Relaxed structures from a DFT study of Sn on Mo's site in free-standing monolayer 2H-MoTe2

They can include metastable forms and reference structures, such as a clean host or a free molecule. Learned potentials proposed many of the starting structures, and made any amorphous part.

A slab (Mo35SnTe72, charge -2), relaxed in HSE06:
108
Lattice="21.0747 0 0 -10.5374 18.2512 0 0 0 20" pbc="T T F"
Te 3.514 2.029 8.235
Te 7.032 2.016 8.227
Te 10.537 2.025 8.214
Te 14.042 2.016 8.227
Te 17.56 2.03 8.234
Te 0.001 2.258 8.235
Te 5.262 5.082 8.227
Te 8.78 5.069 8.215
Te 12.295 5.069 8.215
Te 15.813 5.082 8.227
Te -1.78 5.162 8.173
Te 1.78 5.163 8.173
Te -3.514 8.145 8.198
Te 0 8.133 8.229
Te 3.514 8.145 8.198
Te 7.023 8.113 8.214
Te 10.537 8.112 8.215
Te 14.052 8.113 8.213
Te -5.241 11.136 8.198
Te 5.241 11.137 8.198
Te -1.746 11.16 8.201
Te 1.746 11.16 8.201
Te 8.767 11.152 8.226
Te 12.307 11.152 8.226
Te -6.958 14.129 8.173
Te 6.958 14.129 8.173
Te -3.494 14.185 8.229
Te 0 14.184 8.201
Te 3.494 14.185 8.229
Te 10.537 14.191 8.233
Te -8.583 17.124 8.235
Te 8.582 17.123 8.234
Te -5.176 17.211 8.173
Te -1.727 17.222 8.198
Te 1.727 17.222 8.198
Te 5.176 17.212 8.173
Sn -0.001 0.001 10.004
Mo 5.273 3.044 10
Mo 8.79 3.041 9.999
Mo 12.284 3.041 9.999
Mo 15.802 3.044 10
Mo -1.846 3.226 10.001
Mo 1.845 3.227 10.001
Mo 0 6.096 10
Mo 7.028 6.092 9.999
Mo 10.537 6.083 9.999
Mo 14.046 6.092 9.999
Mo -3.5 6.155 9.999
Mo 3.5 6.156 9.999
Mo -5.259 9.131 9.999
Mo 5.259 9.132 9.999
Mo 8.776 9.118 9.999
Mo 12.299 9.118 9.999
Mo -1.768 9.153 9.998
Mo 1.768 9.154 9.998
Mo -6.958 12.143 9.999
Mo -3.495 12.144 9.998
Mo 3.495 12.144 9.998
Mo 6.958 12.143 9.999
Mo 0 12.168 9.998
Mo 10.537 12.162 10
Mo -8.669 15.04 10.001
Mo 8.669 15.04 10.001
Mo -5.259 15.204 9.999
Mo -1.726 15.206 9.998
Mo 1.727 15.206 9.998
Mo 5.259 15.204 9.999
Mo -6.82 18.235 10.001
Mo -3.457 18.205 10
Mo 0 18.24 9.999
Mo 3.457 18.205 9.999
Mo 6.821 18.237 10.001
Te 3.514 2.029 11.766
Te 7.032 2.016 11.773
Te 10.537 2.025 11.785
Te 14.042 2.016 11.772
Te 17.559 2.03 11.767
Te 0 2.261 11.771
Te 5.262 5.083 11.772
Te 8.78 5.069 11.783
Te 12.295 5.069 11.783
Te 15.812 5.082 11.772
Te -1.78 5.164 11.827
Te 1.78 5.165 11.827
Te -3.513 8.145 11.8
Te 0 8.135 11.768
Te 3.513 8.146 11.8
Te 7.022 8.113 11.784
Te 10.537 8.112 11.783
Te 14.052 8.113 11.784
Te -5.24 11.136 11.799
Te 5.24 11.137 11.799
Te -1.746 11.16 11.795
Te 1.746 11.16 11.795
Te 8.767 11.152 11.772
Te 12.308 11.152 11.772
Te -6.956 14.128 11.826
Te 6.956 14.128 11.826
Te -3.493 14.184 11.768
Te 0 14.184 11.795
Te 3.493 14.184 11.768
Te 10.537 14.19 11.768
Te -8.581 17.122 11.769
Te 8.581 17.122 11.769
Te -5.174 17.21 11.827
Te -1.726 17.221 11.8
Te 1.727 17.221 11.8
Te 5.175 17.211 11.827

A slab (Mo35SnTe72, charge -2, net moment 2 μB), relaxed in HSE06:
108
Lattice="21.0747 0 0 -10.5374 18.2512 0 0 0 20" pbc="T T F"
Te -1.765 5.222 8.116
Te 5.134 17.17 8.123
Te 3.506 2.032 8.25
Te 7.034 2.017 8.23
Te 10.543 2.027 8.212
Te 14.061 2.01 8.22
Te 0.006 2.271 8.235
Te 5.263 5.085 8.226
Te 8.784 5.068 8.219
Te 12.307 5.063 8.227
Te 15.828 5.073 8.221
Te 1.774 5.2 8.16
Te -3.519 8.149 8.214
Te 7.026 8.11 8.216
Te 10.541 8.111 8.22
Te 14.053 8.11 8.21
Te 0.003 8.162 8.226
Te 3.517 8.15 8.201
Te -5.246 11.139 8.203
Te 5.236 11.128 8.202
Te 8.765 11.15 8.224
Te -1.751 11.165 8.202
Te 1.739 11.163 8.205
Te 12.307 11.154 8.23
Te -6.942 14.13 8.156
Te 6.919 14.109 8.163
Te -3.489 14.183 8.233
Te -0.007 14.184 8.203
Te 3.469 14.165 8.223
Te 10.532 14.199 8.248
Te -8.603 17.141 8.231
Te 8.566 17.095 8.215
Te -5.165 17.201 8.159
Te -1.728 17.225 8.201
Te 1.724 17.224 8.214
Te 17.623 1.995 8.292
Mo 10.529 0 10.003
Mo 8.799 3.039 10.002
Mo 12.299 3.022 10.002
Mo 15.795 3.05 10
Mo 5.283 3.056 10.001
Mo 1.827 3.288 9.999
Mo -1.788 3.375 9.998
Mo -3.488 6.137 10.001
Mo -0.008 6.136 10.001
Mo 7.03 6.091 10.002
Mo 10.541 6.082 10.003
Mo 14.07 6.094 10.002
Mo 3.504 6.16 10.002
Mo -5.275 9.135 10.003
Mo 5.263 9.127 10.003
Mo 8.777 9.12 10.002
Mo 12.307 9.114 10.002
Mo -1.762 9.165 10.003
Mo 1.769 9.161 10.003
Mo -3.496 12.144 10.003
Mo 3.487 12.138 10.003
Mo 6.956 12.13 10.001
Mo 10.531 12.147 10.001
Mo -6.963 12.154 10.002
Mo -0.009 12.171 10.004
Mo -8.623 15.04 9.999
Mo 8.606 15.025 9.998
Mo -5.25 15.201 10.002
Mo -1.726 15.209 10.003
Mo 1.721 15.193 10.003
Mo 5.215 15.184 10.001
Mo 6.736 18.115 9.998
Mo -6.8 18.198 9.999
Mo -3.461 18.204 10.002
Mo 3.478 18.208 10.001
Sn 10.502 18.244 9.994
Te 3.504 2.031 11.749
Te 17.625 1.994 11.704
Te 10.532 14.201 11.749
Te 7.033 2.017 11.773
Te 10.544 2.027 11.793
Te 14.063 2.01 11.782
Te 0.006 2.268 11.76
Te 5.262 5.084 11.777
Te 8.784 5.068 11.786
Te 12.307 5.063 11.777
Te 15.828 5.071 11.78
Te 1.774 5.197 11.841
Te -3.519 8.147 11.791
Te 3.517 8.149 11.804
Te 7.027 8.11 11.789
Te 10.541 8.112 11.785
Te 14.053 8.109 11.794
Te 0.003 8.16 11.779
Te -5.247 11.14 11.802
Te 5.237 11.128 11.803
Te -1.752 11.165 11.805
Te 1.739 11.162 11.802
Te 8.766 11.151 11.779
Te 12.306 11.155 11.773
Te -6.945 14.132 11.845
Te 6.922 14.111 11.837
Te -3.49 14.184 11.773
Te -0.006 14.185 11.804
Te 3.471 14.167 11.782
Te -8.606 17.142 11.764
Te 8.568 17.096 11.777
Te -5.167 17.202 11.843
Te -1.728 17.225 11.804
Te 1.725 17.225 11.791
Te -1.764 5.219 11.884
Te 5.138 17.171 11.876

A slab (Mo35SnTe72, charge -2), relaxed in HSE06:
108
Lattice="21.0747 0 0 -10.5374 18.2512 0 0 0 20" pbc="T T F"
Te 7.027 2.015 8.226
Te 10.535 2.027 8.213
Te 14.042 2.015 8.225
Te -0.008 2.251 8.233
Te 5.258 5.082 8.224
Te 8.776 5.069 8.218
Te 12.295 5.069 8.22
Te 15.813 5.083 8.224
Te -1.776 5.186 8.158
Te 1.77 5.184 8.154
Te -3.516 8.147 8.202
Te 0 8.148 8.226
Te 3.516 8.145 8.202
Te 7.024 8.113 8.211
Te 10.535 8.116 8.219
Te 14.048 8.114 8.212
Te -5.241 11.134 8.202
Te 5.242 11.134 8.202
Te -1.745 11.16 8.201
Te 1.746 11.16 8.202
Te 8.766 11.158 8.224
Te 12.306 11.157 8.225
Te -6.932 14.121 8.158
Te 6.934 14.126 8.156
Te -3.479 14.176 8.225
Te 0 14.182 8.202
Te 3.482 14.178 8.227
Te -8.576 17.119 8.221
Te 8.584 17.132 8.233
Te -5.158 17.194 8.158
Te -1.725 17.223 8.201
Te 1.724 17.223 8.202
Te 5.159 17.196 8.158
Te 3.499 2.025 8.252
Te 17.565 2.026 8.254
Te 10.534 14.207 8.252
Mo 8.787 3.038 10
Mo 12.284 3.036 10
Mo 5.279 3.053 10
Mo 15.787 3.054 10.001
Mo -1.825 3.275 10
Mo 1.815 3.277 10
Mo -0.001 6.118 10
Mo 3.497 6.149 10
Mo 7.022 6.095 10
Mo 10.534 6.085 10
Mo 14.05 6.096 10
Mo -3.502 6.153 10
Mo -5.266 9.129 10
Mo 5.266 9.127 10
Mo 8.77 9.123 10
Mo 12.3 9.122 10
Mo -1.766 9.157 10
Mo 1.768 9.156 10
Mo -6.959 12.144 10
Mo -3.489 12.142 10
Mo 3.492 12.143 10.001
Mo 6.96 12.148 10.001
Mo 0 12.167 10
Mo 10.535 12.152 10
Mo -8.613 15.036 10
Mo 8.608 15.04 10
Mo -5.235 15.19 10
Mo -1.723 15.203 10
Mo 1.724 15.203 10.001
Mo 5.239 15.193 10.001
Sn -10.517 18.238 10
Mo -6.792 18.191 9.999
Mo -3.459 18.205 10
Mo -0.001 18.246 10
Mo 3.459 18.207 10.001
Mo 6.788 18.194 10.001
Te 3.499 2.025 11.747
Te 17.565 2.027 11.748
Te 10.535 14.207 11.748
Te 7.027 2.015 11.774
Te 10.535 2.027 11.788
Te 14.042 2.015 11.777
Te -0.008 2.251 11.767
Te 5.258 5.081 11.776
Te 8.776 5.069 11.782
Te 12.295 5.069 11.78
Te 15.813 5.084 11.777
Te -1.776 5.186 11.843
Te 1.771 5.184 11.846
Te -3.516 8.147 11.798
Te 0 8.147 11.774
Te 3.516 8.145 11.798
Te 7.024 8.113 11.79
Te 10.535 8.116 11.782
Te 14.048 8.114 11.789
Te -5.241 11.134 11.798
Te 5.242 11.134 11.799
Te -1.745 11.16 11.8
Te 1.745 11.16 11.799
Te 8.766 11.157 11.776
Te 12.306 11.157 11.775
Te -6.932 14.121 11.841
Te 6.934 14.126 11.846
Te -3.48 14.177 11.775
Te 0 14.183 11.799
Te 3.482 14.178 11.775
Te -8.576 17.119 11.778
Te 8.584 17.132 11.768
Te -5.158 17.194 11.841
Te -1.726 17.223 11.799
Te 1.724 17.223 11.799
Te 5.158 17.196 11.844

A slab (Mo35SnTe72, charge +2, net moment 2 μB), relaxed in rev-vdW-DF2:
108
Lattice="21.2289 0 0 -10.6145 18.3848 0 0 0 20" pbc="T T F"
Te -1.794 5.216 8.116
Te 1.793 5.203 8.132
Te -7.014 14.232 8.137
Te 7.003 14.229 8.13
Te -5.219 17.343 8.138
Te 5.2 17.33 8.115
Te 3.541 2.048 8.189
Te 7.087 2.043 8.194
Te 14.149 2.039 8.193
Te 17.713 2.03 8.202
Te 10.614 2.052 8.174
Te -0.004 2.316 8.197
Te 5.311 5.116 8.192
Te 8.845 5.109 8.188
Te 12.382 5.107 8.193
Te 15.923 5.11 8.195
Te -3.551 8.191 8.188
Te 0.002 8.194 8.207
Te 3.551 8.19 8.182
Te 7.083 8.166 8.173
Te 10.613 8.169 8.189
Te 14.145 8.166 8.173
Te -5.296 11.217 8.182
Te -1.764 11.24 8.176
Te 1.762 11.238 8.178
Te 5.297 11.213 8.183
Te 8.839 11.227 8.192
Te 12.389 11.225 8.194
Te -3.523 14.291 8.207
Te -0.002 14.292 8.176
Te 3.519 14.285 8.207
Te 10.611 14.295 8.19
Te -8.644 17.247 8.2
Te 8.604 17.228 8.198
Te -1.748 17.363 8.181
Te 1.745 17.365 8.189
Mo 10.61 0.023 10.001
Sn 21.21 0.009 9.996
Mo 5.312 3.069 10
Mo 8.858 3.062 10
Mo 12.378 3.052 10
Mo 15.928 3.058 10
Mo -1.864 3.295 10
Mo 1.879 3.259 10
Mo -3.52 6.144 10
Mo -0.008 6.116 10
Mo 7.075 6.141 10
Mo 10.612 6.129 10
Mo 14.159 6.139 10
Mo 3.528 6.155 10
Mo -1.782 9.214 10
Mo 1.787 9.211 10
Mo 5.327 9.18 10
Mo 8.833 9.187 10
Mo 12.392 9.182 10
Mo 15.9 9.184 10.001
Mo -7.049 12.249 10
Mo -3.529 12.234 10
Mo 3.531 12.231 10
Mo -0.001 12.257 10
Mo 7.049 12.252 10
Mo 10.613 12.25 10
Mo -8.74 15.148 10
Mo 8.728 15.125 10
Mo -5.319 15.327 10
Mo -1.745 15.325 10
Mo 1.744 15.32 10
Mo 5.314 15.333 10
Mo -6.875 18.382 10
Mo -3.517 18.364 10
Mo 3.535 18.363 10
Mo 6.825 18.351 9.999
Te 3.541 2.048 11.81
Te 7.087 2.043 11.807
Te 14.15 2.039 11.807
Te 17.713 2.029 11.798
Te 10.614 2.052 11.827
Te -0.004 2.314 11.8
Te 5.311 5.116 11.808
Te 8.845 5.109 11.812
Te 12.382 5.107 11.808
Te 15.923 5.11 11.805
Te -3.551 8.191 11.813
Te 0.002 8.194 11.793
Te 3.551 8.19 11.818
Te 7.083 8.166 11.828
Te 10.613 8.169 11.812
Te 14.145 8.166 11.828
Te -5.296 11.217 11.819
Te -1.764 11.24 11.825
Te 1.763 11.238 11.823
Te 5.297 11.213 11.818
Te 8.839 11.227 11.808
Te 12.389 11.226 11.807
Te -3.523 14.291 11.794
Te -0.002 14.292 11.825
Te 3.519 14.285 11.794
Te 10.611 14.295 11.809
Te -8.646 17.248 11.797
Te 8.605 17.229 11.799
Te -1.748 17.363 11.819
Te 1.745 17.365 11.812
Te -1.794 5.215 11.884
Te 1.793 5.202 11.868
Te -7.015 14.232 11.863
Te 7.004 14.23 11.87
Te -5.219 17.344 11.862
Te 5.201 17.33 11.885

A slab (Mo35SnTe72, charge +1, net moment 3 μB), relaxed in rev-vdW-DF2:
108
Lattice="21.2289 0 0 -10.6145 18.3848 0 0 0 20" pbc="T T F"
Te -1.795 5.201 8.135
Te 1.795 5.201 8.134
Te -7.008 14.23 8.135
Te 7.008 14.23 8.135
Te -5.212 17.338 8.134
Te 5.212 17.338 8.135
Te 3.535 2.041 8.202
Te 7.084 2.041 8.193
Te 10.614 2.048 8.178
Te 14.144 2.041 8.193
Te 17.693 2.041 8.202
Te -0.001 2.292 8.195
Te 5.31 5.115 8.192
Te 8.846 5.107 8.19
Te 12.382 5.107 8.19
Te 15.919 5.115 8.193
Te -3.549 8.192 8.182
Te 0 8.191 8.205
Te 3.548 8.192 8.182
Te 7.081 8.168 8.178
Te 10.614 8.17 8.19
Te 14.147 8.168 8.178
Te -5.295 11.216 8.182
Te -1.763 11.239 8.177
Te 1.763 11.239 8.178
Te 5.294 11.216 8.182
Te 8.84 11.229 8.194
Te 12.389 11.229 8.193
Te -3.521 14.289 8.206
Te 0 14.292 8.177
Te 3.521 14.289 8.206
Te 10.614 14.301 8.202
Te -8.629 17.238 8.194
Te 8.627 17.238 8.194
Te -1.746 17.361 8.181
Te 1.746 17.361 8.182
Sn -0.001 -0.002 10.001
Mo 10.614 0.014 9.999
Mo 5.314 3.07 10
Mo 8.855 3.059 9.999
Mo 12.374 3.059 10
Mo 15.914 3.069 10
Mo -1.859 3.256 10.001
Mo 1.858 3.258 10
Mo 0 6.122 10
Mo 7.076 6.138 9.999
Mo 10.614 6.128 9.999
Mo 14.152 6.138 10
Mo -3.531 6.16 10
Mo 3.531 6.16 9.999
Mo -1.783 9.211 9.999
Mo 1.782 9.211 9.999
Mo 5.319 9.186 10
Mo 8.836 9.187 10
Mo 12.392 9.187 10
Mo 15.909 9.185 10
Mo -7.046 12.247 10
Mo -3.529 12.235 9.999
Mo 3.529 12.235 10
Mo 7.044 12.247 10
Mo 10.615 12.247 10
Mo 0 12.256 9.999
Mo -8.724 15.147 10
Mo 8.724 15.147 10.001
Mo -5.313 15.324 10
Mo -1.746 15.323 9.999
Mo 1.745 15.323 9.999
Mo 5.313 15.324 10
Mo -6.864 18.365 10
Mo -3.514 18.362 10
Mo 3.514 18.362 10
Mo 6.864 18.366 10.001
Te 3.536 2.041 11.798
Te 7.084 2.041 11.806
Te 10.614 2.048 11.821
Te 14.144 2.041 11.807
Te 17.692 2.042 11.799
Te 0 2.293 11.807
Te 5.31 5.115 11.807
Te 8.846 5.107 11.809
Te 12.382 5.107 11.809
Te 15.919 5.115 11.807
Te -3.548 8.192 11.817
Te 0 8.191 11.794
Te 3.548 8.192 11.817
Te 7.081 8.168 11.821
Te 10.614 8.17 11.81
Te 14.147 8.168 11.821
Te -5.294 11.216 11.817
Te -1.763 11.239 11.821
Te 1.762 11.238 11.821
Te 5.294 11.216 11.818
Te 8.839 11.228 11.807
Te 12.389 11.228 11.807
Te -3.521 14.289 11.793
Te 0 14.292 11.821
Te 3.52 14.289 11.794
Te 10.614 14.301 11.8
Te -8.628 17.238 11.807
Te 8.627 17.238 11.807
Te -1.746 17.361 11.817
Te 1.745 17.361 11.817
Te -1.795 5.201 11.865
Te 1.795 5.202 11.865
Te -7.007 14.23 11.865
Te 7.007 14.229 11.865
Te -5.212 17.338 11.866
Te 5.211 17.338 11.866

A slab (Mo35SnTe72), relaxed in r2SCAN+rVV10:
108
Lattice="21.2375 0 0 -10.6187 18.3922 0 0 0 20" pbc="T T F"
Te 3.547 2.048 8.23
Te 7.091 2.037 8.215
Te 10.619 2.046 8.201
Te 14.151 2.038 8.211
Te 17.706 2.037 8.232
Te 0.01 2.267 8.211
Te 5.31 5.122 8.215
Te 8.849 5.109 8.206
Te 12.388 5.108 8.208
Te 15.927 5.115 8.211
Te -1.789 5.202 8.152
Te 1.795 5.211 8.161
Te -3.547 8.194 8.201
Te 0.001 8.199 8.22
Te 3.547 8.205 8.193
Te 7.082 8.173 8.201
Te 10.618 8.173 8.208
Te 14.154 8.171 8.199
Te -5.295 11.223 8.202
Te -1.764 11.243 8.195
Te 1.761 11.245 8.195
Te 5.291 11.222 8.196
Te 8.841 11.236 8.211
Te 12.394 11.235 8.21
Te -7.008 14.242 8.153
Te 6.998 14.232 8.15
Te -3.517 14.294 8.22
Te 0 14.295 8.196
Te 3.516 14.292 8.22
Te 10.617 14.315 8.231
Te 8.632 17.245 8.212
Te -8.651 17.268 8.21
Te -5.209 17.342 8.161
Te 5.206 17.336 8.15
Te -1.739 17.362 8.193
Te 1.745 17.363 8.197
Sn 0.005 0.004 9.998
Mo 10.621 0.002 10.001
Mo 5.325 3.074 10.001
Mo 8.861 3.065 10.001
Mo 12.384 3.06 10.001
Mo 15.919 3.069 10.001
Mo -1.832 3.259 10.001
Mo 1.844 3.259 10.001
Mo -0.007 6.141 10.001
Mo 7.085 6.142 10.001
Mo 10.618 6.13 10.001
Mo 14.157 6.139 10.001
Mo -3.532 6.162 10.001
Mo 3.535 6.191 10.001
Mo -1.78 9.218 10.001
Mo 1.785 9.22 10.001
Mo 5.313 9.197 10
Mo 8.842 9.194 10
Mo 12.395 9.191 10.001
Mo 15.919 9.191 10.001
Mo -3.525 12.242 10.001
Mo 3.527 12.241 10
Mo 7.039 12.248 10
Mo -7.049 12.253 10.001
Mo -0.001 12.261 10.001
Mo 10.618 12.251 10
Mo -8.713 15.177 10
Mo 8.701 15.158 10
Mo -5.303 15.315 10.001
Mo -1.742 15.328 10.001
Mo 1.746 15.326 10
Mo 5.302 15.323 10
Mo 6.859 18.348 10
Mo -6.876 18.359 10.001
Mo -3.49 18.358 10.001
Mo 3.508 18.364 10
Te 3.547 2.048 11.771
Te 7.091 2.037 11.787
Te 10.619 2.046 11.8
Te 14.151 2.038 11.79
Te 17.707 2.036 11.77
Te 0.01 2.266 11.789
Te 5.309 5.122 11.787
Te 8.849 5.109 11.795
Te 12.388 5.108 11.793
Te 15.927 5.115 11.791
Te -1.789 5.202 11.849
Te 1.795 5.211 11.84
Te -3.547 8.194 11.8
Te 0.001 8.199 11.781
Te 3.548 8.205 11.808
Te 7.082 8.173 11.8
Te 10.618 8.174 11.793
Te 14.154 8.172 11.802
Te -5.295 11.224 11.8
Te -1.763 11.243 11.807
Te 1.762 11.245 11.805
Te 5.291 11.222 11.804
Te 8.841 11.236 11.79
Te 12.394 11.236 11.791
Te -7.008 14.242 11.848
Te 6.998 14.233 11.849
Te -3.517 14.294 11.782
Te 0.001 14.295 11.805
Te 3.517 14.292 11.781
Te 10.617 14.316 11.769
Te 8.633 17.245 11.787
Te -8.652 17.268 11.789
Te -5.209 17.341 11.84
Te 5.207 17.336 11.85
Te -1.739 17.362 11.808
Te 1.746 17.363 11.804

A slab (Mo35SnTe72), relaxed in rev-vdW-DF2:
108
Lattice="21.2289 0 0 -10.6145 18.3848 0 0 0 20" pbc="T T F"
Te -1.791 5.202 8.138
Te 1.795 5.21 8.138
Te -7.005 14.232 8.138
Te 7.003 14.228 8.14
Te -5.206 17.334 8.138
Te 5.21 17.335 8.14
Te 3.536 2.042 8.213
Te 7.085 2.036 8.199
Te 10.615 2.046 8.184
Te 14.145 2.037 8.198
Te 17.694 2.041 8.207
Te 0.005 2.29 8.199
Te 5.306 5.117 8.199
Te 8.845 5.107 8.192
Te 12.383 5.107 8.192
Te 15.922 5.115 8.197
Te -3.545 8.194 8.182
Te 0 8.195 8.207
Te 3.546 8.2 8.179
Te 7.079 8.17 8.185
Te 10.614 8.171 8.192
Te 14.149 8.169 8.183
Te -5.29 11.217 8.182
Te -1.762 11.239 8.178
Te 1.76 11.241 8.179
Te 5.287 11.217 8.179
Te 8.837 11.232 8.199
Te 12.391 11.231 8.197
Te -3.518 14.288 8.208
Te 0 14.289 8.178
Te 3.518 14.287 8.206
Te 10.614 14.303 8.208
Te -8.63 17.244 8.2
Te 8.634 17.241 8.203
Te -1.74 17.356 8.179
Te 1.744 17.356 8.179
Sn 0.01 0.006 10.001
Mo 10.617 0.004 10
Mo 5.315 3.069 10
Mo 8.855 3.062 10
Mo 12.376 3.061 10
Mo 15.917 3.068 10
Mo -1.852 3.257 10
Mo 1.846 3.265 10
Mo 0 6.131 10
Mo 7.079 6.138 10
Mo 10.614 6.128 10
Mo 14.152 6.137 10
Mo -3.528 6.168 10
Mo 3.529 6.182 10
Mo -1.783 9.215 10
Mo 1.784 9.217 10
Mo 5.311 9.192 10
Mo 8.839 9.187 10
Mo 12.391 9.187 10
Mo 15.916 9.188 10
Mo -7.036 12.244 10
Mo -3.525 12.233 10
Mo 3.525 12.234 10
Mo 7.029 12.24 10
Mo -0.001 12.256 10
Mo 10.616 12.25 10
Mo -8.719 15.152 10
Mo 8.718 15.153 10
Mo -5.306 15.319 10
Mo -1.74 15.322 10
Mo 1.743 15.321 10
Mo 5.305 15.319 10
Mo -6.863 18.351 10
Mo -3.497 18.35 10
Mo 3.502 18.353 10
Mo 6.869 18.359 10
Te 3.536 2.042 11.787
Te 7.085 2.036 11.801
Te 10.615 2.046 11.815
Te 14.145 2.037 11.801
Te 17.693 2.041 11.793
Te 0.005 2.29 11.801
Te 5.306 5.117 11.801
Te 8.845 5.107 11.808
Te 12.383 5.107 11.808
Te 15.922 5.115 11.803
Te -3.545 8.194 11.818
Te 0 8.195 11.792
Te 3.546 8.2 11.821
Te 7.079 8.17 11.815
Te 10.614 8.171 11.808
Te 14.149 8.169 11.817
Te -5.29 11.217 11.818
Te -1.762 11.239 11.821
Te 1.76 11.241 11.821
Te 5.287 11.217 11.821
Te 8.836 11.232 11.802
Te 12.391 11.231 11.803
Te -3.518 14.288 11.792
Te 0.001 14.289 11.821
Te 3.518 14.288 11.793
Te 10.614 14.303 11.793
Te -8.629 17.244 11.801
Te 8.633 17.241 11.798
Te -1.74 17.356 11.821
Te 1.744 17.356 11.82
Te -1.791 5.202 11.862
Te 1.795 5.21 11.862
Te -7.005 14.232 11.862
Te 7.002 14.228 11.86
Te -5.205 17.334 11.862
Te 5.21 17.335 11.859

A slab (Mo35SnTe72, charge -1, net moment 1 μB), relaxed in rev-vdW-DF2:
108
Lattice="21.2289 0 0 -10.6145 18.3848 0 0 0 20" pbc="T T F"
Te -1.791 5.223 8.127
Te 5.196 17.324 8.126
Te 3.547 2.05 8.201
Te 7.087 2.037 8.202
Te 10.618 2.043 8.189
Te 14.156 2.032 8.199
Te 17.725 2.023 8.237
Te 0.003 2.299 8.198
Te 5.306 5.118 8.202
Te 8.848 5.107 8.192
Te 12.389 5.104 8.196
Te 15.932 5.11 8.199
Te 1.793 5.203 8.155
Te -3.543 8.202 8.184
Te 0.003 8.201 8.206
Te 3.543 8.201 8.176
Te 7.076 8.171 8.191
Te 10.615 8.17 8.192
Te 14.154 8.168 8.189
Te -5.285 11.22 8.176
Te -1.763 11.243 8.179
Te 1.758 11.242 8.181
Te 5.283 11.216 8.176
Te 8.835 11.231 8.201
Te 12.394 11.229 8.202
Te -7.017 14.235 8.154
Te 7.004 14.23 8.153
Te -3.523 14.291 8.208
Te -0.004 14.29 8.179
Te 3.513 14.282 8.206
Te 10.613 14.291 8.203
Te 8.624 17.232 8.198
Te -8.662 17.257 8.203
Te -5.224 17.346 8.156
Te -1.745 17.353 8.176
Te 1.74 17.353 8.184
Sn 21.218 0.008 10
Mo 5.315 3.068 10
Mo 8.859 3.066 10
Mo 12.384 3.055 10
Mo 15.923 3.064 10
Mo 1.867 3.238 10
Mo -1.814 3.3 10
Mo -0.012 6.146 10
Mo 7.082 6.136 10
Mo 10.616 6.127 10
Mo 14.161 6.133 10
Mo -3.524 6.177 10
Mo 3.533 6.193 10
Mo -5.308 9.198 10
Mo -1.778 9.221 10
Mo 1.785 9.217 10
Mo 5.301 9.196 10
Mo 8.842 9.185 10
Mo 12.389 9.18 10
Mo -7.021 12.232 10
Mo -3.526 12.234 10
Mo 3.524 12.231 10
Mo 7.018 12.229 10
Mo 10.615 12.248 10
Mo -0.004 12.259 10
Mo 8.738 15.148 10
Mo -8.747 15.173 10
Mo -5.305 15.319 10
Mo -1.743 15.322 10
Mo 1.74 15.315 10
Mo 5.287 15.322 10
Mo 3.504 18.348 10
Mo 6.848 18.307 10
Mo -6.901 18.379 10
Mo -3.489 18.35 10
Mo -0.006 18.383 10
Te 3.547 2.05 11.8
Te 7.087 2.037 11.798
Te 10.618 2.043 11.812
Te 14.156 2.032 11.802
Te 17.725 2.023 11.763
Te 0.003 2.299 11.802
Te 5.306 5.118 11.799
Te 8.848 5.107 11.809
Te 12.389 5.104 11.804
Te 15.932 5.109 11.801
Te 1.793 5.203 11.846
Te -3.543 8.201 11.816
Te 0.003 8.201 11.795
Te 3.543 8.201 11.825
Te 7.076 8.171 11.81
Te 10.615 8.17 11.809
Te 14.154 8.168 11.812
Te -5.285 11.22 11.824
Te -1.763 11.243 11.822
Te 1.758 11.242 11.819
Te 5.284 11.216 11.824
Te 8.835 11.231 11.799
Te 12.394 11.229 11.798
Te -7.017 14.235 11.846
Te 7.004 14.23 11.847
Te -3.523 14.291 11.793
Te -0.004 14.29 11.821
Te 3.513 14.282 11.795
Te 10.613 14.291 11.797
Te 8.624 17.232 11.802
Te -8.662 17.257 11.797
Te -5.224 17.346 11.845
Te -1.745 17.353 11.825
Te 1.74 17.353 11.816
Te -1.791 5.223 11.873
Te 5.196 17.324 11.874
